Relaxed structures from a DFT study of the etch step (*Si)2SiCl2 + H(g) → (*Si)SiHCl2 + *Si• (H• breaking the Si-Si back bond; once the site has reacted with 1 Cl2) on Si(100)-(2×1), with one Cl on each dimer atom

They can include metastable forms and reference structures, such as a clean host or a free molecule. Learned potentials proposed many of the starting structures, and made any amorphous part.

A slab (Cl10H17Si56, net moment 1 μB), relaxed in r2SCAN+rVV10 with the first 32 atoms held:
83
Lattice="10.8715 0 0 0 10.8715 0 0 0 25" pbc="T T F"
H 0.805 0.805 6.004
H 6.24 0.804 6
H 1.913 1.913 6.004
H 7.35 1.914 6
H 3.523 3.523 6.004
H 8.958 3.522 6
H 4.63 4.63 6.004
H 10.068 4.632 6
H 0.804 6.24 6
H 6.241 6.241 6.004
H 1.914 7.35 6
H 7.348 7.348 6.004
H 3.522 8.958 6
H 8.959 8.959 6.004
H 4.632 10.068 6
H 10.066 10.066 6.004
Si 0 0 6.927
Si 5.436 0 6.927
Si 2.718 2.718 6.927
Si 8.154 2.718 6.927
Si 0 5.436 6.927
Si 5.436 5.436 6.927
Si 2.718 8.154 6.927
Si 8.154 8.154 6.927
Si 4.077 1.359 8.286
Si 9.513 1.359 8.286
Si 1.359 4.077 8.286
Si 6.795 4.077 8.286
Si 4.077 6.795 8.286
Si 9.513 6.795 8.286
Si 1.359 9.513 8.286
Si 6.795 9.513 8.286
Si 8.141 0.016 9.638
Si 5.464 2.702 9.647
Si 10.85 2.745 9.638
Si 2.691 5.459 9.636
Si 0.024 8.128 9.644
Si 5.433 8.15 9.629
Si 2.732 10.864 9.638
Si 8.152 5.421 9.672
Si 1.36 1.385 10.933
Si 4.077 4.094 10.916
Si 9.513 9.505 10.924
Si 6.754 6.784 10.995
Si 4.096 9.499 11.006
Si 6.82 1.364 11.067
Si 9.521 4.077 11.078
Si 1.35 6.774 11.077
Si 10.848 0.036 12.232
Si 2.762 2.731 12.251
Si 5.31 5.463 12.343
Si 8.182 8.129 12.269
Si 2.727 8.182 12.398
Si 5.486 10.801 12.392
Si 8.162 2.73 12.487
Si 0.022 5.394 12.502
Si 4.037 1.306 13.595
Si 1.308 9.586 13.625
Si 6.708 4.177 13.712
Si 6.889 9.434 13.725
Si 9.571 1.288 13.774
Si 1.476 3.953 13.785
Si 3.995 6.815 13.838
Si 9.473 6.834 13.772
Si 2.275 0.436 14.884
Si 5.354 2.688 14.912
Si 10.441 8.682 14.89
Si 0.553 2.128 14.966
Si 7.612 5.959 14.963
Si 5.913 7.696 14.966
Si 8.709 10.31 14.966
Si 2.44 5.574 15.249
Cl 0.427 5.683 15.937
Cl 6.637 1.649 16.109
Cl 4.031 3.422 16.328
Cl 0.262 8.611 16.834
Cl 2.957 10.814 16.762
Cl 8.007 5.416 16.913
Cl 5.687 8.368 16.897
Cl 0.121 2.468 16.95
Cl 8.525 10.455 17.021
Cl 3.187 6.219 17.083
H 0.423 0.009 18.829

A slab (Cl10H17Si56), relaxed in r2SCAN+rVV10 with the first 32 atoms held:
83
Lattice="10.8715 0 0 0 10.8715 0 0 0 25" pbc="T T F"
H 0.805 0.805 6.004
H 6.24 0.804 6
H 1.913 1.913 6.004
H 7.35 1.914 6
H 3.523 3.523 6.004
H 8.958 3.522 6
H 4.63 4.63 6.004
H 10.068 4.632 6
H 0.804 6.24 6
H 6.241 6.241 6.004
H 1.914 7.35 6
H 7.348 7.348 6.004
H 3.522 8.958 6
H 8.959 8.959 6.004
H 4.632 10.068 6
H 10.066 10.066 6.004
Si 0 0 6.927
Si 5.436 0 6.927
Si 2.718 2.718 6.927
Si 8.154 2.718 6.927
Si 0 5.436 6.927
Si 5.436 5.436 6.927
Si 2.718 8.154 6.927
Si 8.154 8.154 6.927
Si 4.077 1.359 8.286
Si 9.513 1.359 8.286
Si 1.359 4.077 8.286
Si 6.795 4.077 8.286
Si 4.077 6.795 8.286
Si 9.513 6.795 8.286
Si 1.359 9.513 8.286
Si 6.795 9.513 8.286
Si 8.14 0.012 9.644
Si 5.46 2.697 9.645
Si 10.854 2.745 9.646
Si 2.684 5.461 9.64
Si 0.022 8.126 9.647
Si 5.43 8.155 9.631
Si 2.725 0.005 9.651
Si 8.168 5.413 9.65
Si 4.081 4.098 10.91
Si 9.517 9.505 10.932
Si 1.372 1.414 10.967
Si 6.796 6.792 10.95
Si 4.088 9.499 11.014
Si 6.814 1.361 11.068
Si 9.504 4.065 11.073
Si 1.335 6.768 11.088
Si 10.857 0.034 12.239
Si 2.765 2.787 12.307
Si 5.379 5.457 12.277
Si 8.18 8.125 12.28
Si 2.736 8.149 12.414
Si 5.463 10.819 12.403
Si 8.159 2.719 12.495
Si 10.845 5.392 12.511
Si 4.042 1.338 13.634
Si 1.306 9.567 13.63
Si 6.705 4.165 13.703
Si 4.078 6.744 13.734
Si 6.867 9.437 13.711
Si 9.569 1.277 13.777
Si 1.423 4.005 13.826
Si 9.433 6.814 13.809
H 1.404 7.064 14.62
Si 2.282 0.417 14.88
Si 5.89 7.666 14.934
Si 10.422 8.664 14.892
Si 0.561 2.092 14.996
Si 5.332 2.742 14.964
Si 7.56 5.942 14.983
Si 8.689 10.291 14.976
Si 1.819 5.825 15.319
Cl 6.647 1.706 16.133
Cl 4.045 3.56 16.334
Cl 0.013 5.313 16.287
Cl 0.183 8.499 16.844
Cl 2.94 10.777 16.759
Cl 5.583 8.325 16.855
Cl 0.127 2.169 17.005
Cl 7.737 5.392 16.961
Cl 2.926 6.388 16.95
Cl 8.442 10.396 17.022

A slab (Cl10H17Si56, net moment 1 μB), relaxed in r2SCAN+rVV10 with the first 32 atoms held:
83
Lattice="10.8715 0 0 0 10.8715 0 0 0 25" pbc="T T F"
H 0.805 0.805 6.004
H 6.24 0.804 6
H 1.913 1.913 6.004
H 7.35 1.914 6
H 3.523 3.523 6.004
H 8.958 3.522 6
H 4.63 4.63 6.004
H 10.068 4.632 6
H 0.804 6.24 6
H 6.241 6.241 6.004
H 1.914 7.35 6
H 7.348 7.348 6.004
H 3.522 8.958 6
H 8.959 8.959 6.004
H 4.632 10.068 6
H 10.066 10.066 6.004
Si 0 0 6.927
Si 5.436 0 6.927
Si 2.718 2.718 6.927
Si 8.154 2.718 6.927
Si 0 5.436 6.927
Si 5.436 5.436 6.927
Si 2.718 8.154 6.927
Si 8.154 8.154 6.927
Si 4.077 1.359 8.286
Si 9.513 1.359 8.286
Si 1.359 4.077 8.286
Si 6.795 4.077 8.286
Si 4.077 6.795 8.286
Si 9.513 6.795 8.286
Si 1.359 9.513 8.286
Si 6.795 9.513 8.286
Si 8.14 0.021 9.64
Si 5.46 2.711 9.644
Si 10.849 2.74 9.638
Si 2.697 5.462 9.644
Si 0.039 8.128 9.639
Si 5.423 8.153 9.644
Si 2.741 10.844 9.632
Si 8.133 5.431 9.661
Si 1.361 1.351 10.908
Si 4.078 4.092 10.932
Si 9.531 9.507 10.907
Si 9.499 4.089 11.046
Si 6.74 6.781 11.012
Si 4.085 9.492 11.042
Si 6.809 1.375 11.062
Si 1.378 6.802 11.088
Si 0.001 0.006 12.242
Si 2.735 2.709 12.214
Si 8.189 8.152 12.242
Si 5.339 5.422 12.389
Si 10.86 5.429 12.433
Si 5.463 10.84 12.403
Si 8.166 2.739 12.468
Si 2.749 8.171 12.489
Si 4.015 1.347 13.624
Si 1.382 3.966 13.61
Si 9.602 1.323 13.724
Si 9.476 6.854 13.732
Si 6.948 9.518 13.682
Si 1.305 9.585 13.717
Si 6.747 4.152 13.758
Si 4.127 6.829 13.901
Si 2.234 0.51 14.916
Si 0.541 2.224 14.913
Si 6.052 7.777 14.916
Si 10.383 8.674 14.93
Si 8.733 10.396 14.949
Si 5.273 2.773 14.954
Si 7.668 5.97 14.959
Cl 1.11 5.685 15.899
Si 2.857 6.792 15.917
H 2.476 8.222 15.899
Cl 3.88 3.763 16.104
Cl 6.345 1.693 16.306
Cl 5.807 8.557 16.813
Cl 2.786 0.078 16.854
Cl 0.037 2.671 16.861
Cl 8.129 5.474 16.905
Cl 10.77 8.395 16.941
Cl 8.579 10.713 16.981
Cl 3.586 6.44 17.789

A slab (Cl10H17Si56, net moment 1 μB), relaxed in r2SCAN+rVV10 with the first 32 atoms held:
83
Lattice="10.8715 0 0 0 10.8715 0 0 0 25" pbc="T T F"
H 0.805 0.805 6.004
H 6.24 0.804 6
H 1.913 1.913 6.004
H 7.35 1.914 6
H 3.523 3.523 6.004
H 8.958 3.522 6
H 4.63 4.63 6.004
H 10.068 4.632 6
H 0.804 6.24 6
H 6.241 6.241 6.004
H 1.914 7.35 6
H 7.348 7.348 6.004
H 3.522 8.958 6
H 8.959 8.959 6.004
H 4.632 10.068 6
H 10.066 10.066 6.004
Si 0 0 6.927
Si 5.436 0 6.927
Si 2.718 2.718 6.927
Si 8.154 2.718 6.927
Si 0 5.436 6.927
Si 5.436 5.436 6.927
Si 2.718 8.154 6.927
Si 8.154 8.154 6.927
Si 4.077 1.359 8.286
Si 9.513 1.359 8.286
Si 1.359 4.077 8.286
Si 6.795 4.077 8.286
Si 4.077 6.795 8.286
Si 9.513 6.795 8.286
Si 1.359 9.513 8.286
Si 6.795 9.513 8.286
Si 8.142 0.012 9.641
Si 5.459 2.696 9.645
Si 10.855 2.744 9.646
Si 8.172 5.412 9.646
Si 2.682 5.459 9.639
Si 0.023 8.122 9.648
Si 5.429 8.157 9.626
Si 2.723 0.012 9.651
Si 4.075 4.093 10.91
Si 6.803 6.795 10.939
Si 9.52 9.504 10.93
Si 1.373 1.422 10.977
Si 4.081 9.5 11.007
Si 6.813 1.358 11.066
Si 9.5 4.061 11.073
Si 1.327 6.754 11.092
Si 10.857 0.033 12.237
Si 5.398 5.447 12.248
Si 2.767 2.794 12.326
Si 8.18 8.128 12.275
Si 2.717 8.159 12.393
Si 5.463 10.815 12.393
Si 8.158 2.713 12.493
Si 10.835 5.376 12.515
Si 4.046 1.329 13.633
Si 1.303 9.565 13.63
Si 6.702 4.163 13.698
Si 4.147 6.811 13.662
Si 6.877 9.448 13.71
Si 9.567 1.27 13.78
Si 9.424 6.812 13.805
Si 1.406 3.994 13.856
H 1.406 6.988 14.642
Si 2.283 0.414 14.876
Si 5.907 7.698 14.927
Si 10.419 8.662 14.883
Si 0.549 2.077 14.99
Si 5.341 2.73 14.96
Si 7.544 5.947 14.977
Si 8.69 10.293 14.967
Si 1.672 5.751 15.411
Cl 6.681 1.717 16.123
Cl 4.046 3.515 16.34
Cl 10.779 5.305 16.397
Cl 5.54 8.325 16.848
Cl 0.199 8.503 16.833
Cl 2.937 10.778 16.758
Cl 2.926 6.322 16.916
Cl 0.124 2.144 17.006
Cl 7.661 5.397 16.962
Cl 8.431 10.367 17.015
